Relaxed crystal structures

Ce2Si7 (Cmmm), relaxed in r2SCAN:
{"group": "Cmmm", "cell": {"a": 7.061, "b": 9.903, "c": 4.445}, "sites": [["Ce", "4i", 0, 0.2951, 0], ["Si", "2c", 0.5, 0, 0.5], ["Si", "4g", 0.1796, 0, 0], ["Si", "8q", 0.1909, 0.1312, 0.5]]}

CeSi2 (I41/amd), relaxed in BEEF-vdW:
{"group": "I4_1/amd", "origin": 1, "cell": {"a": 4.122, "c": 14.108}, "sites": [["Ce", "4a", 0, 0, 0], ["Si", "8e", 0, 0, 0.4164]]}

Ce3Si5 (P-62m), relaxed in r2SCAN:
{"group": "P-62m", "cell": {"a": 6.956, "c": 4.22}, "sites": [["Ce", "3f", 0.661, 0, 0], ["Si", "3g", 0.3147, 0, 0.5], ["Si", "2d", "1/3", "2/3", 0.5]]}

CeSi2 (P6/mmm), relaxed in BEEF-vdW:
{"group": "P6/mmm", "cell": {"a": 4.058, "c": 4.169}, "sites": [["Ce", "1a", 0, 0, 0], ["Si", "2d", "1/3", "2/3", 0.5]]}

CeSi (P4/mmm), relaxed in r2SCAN:
{"group": "P4/mmm", "cell": {"a": 3.377, "c": 4.019}, "sites": [["Ce", "1a", 0, 0, 0], ["Si", "1d", 0.5, 0.5, 0.5]]}

CeSi2 (Cmcm), relaxed in r2SCAN:
{"group": "Cmcm", "cell": {"a": 3.862, "b": 17.687, "c": 3.809}, "sites": [["Ce", "4c", 0, 0.1103, 0.25], ["Si", "4c", 0, 0.748, 0.25], ["Si", "4c", 0, 0.4628, 0.25]]}

CeSi3 (Pm-3m), relaxed in r2SCAN:
{"group": "Pm-3m", "cell": {"a": 4.159}, "sites": [["Ce", "1a", 0, 0, 0], ["Si", "3c", 0, 0.5, 0.5]]}

Ce3Si2 (P4/mbm), relaxed in r2SCAN:
{"group": "P4/mbm", "cell": {"a": 7.805, "c": 4.238}, "sites": [["Ce", "2a", 0, 0, 0], ["Ce", "4h", 0.178, 0.678, 0.5], ["Si", "4g", 0.3896, 0.8896, 0]]}
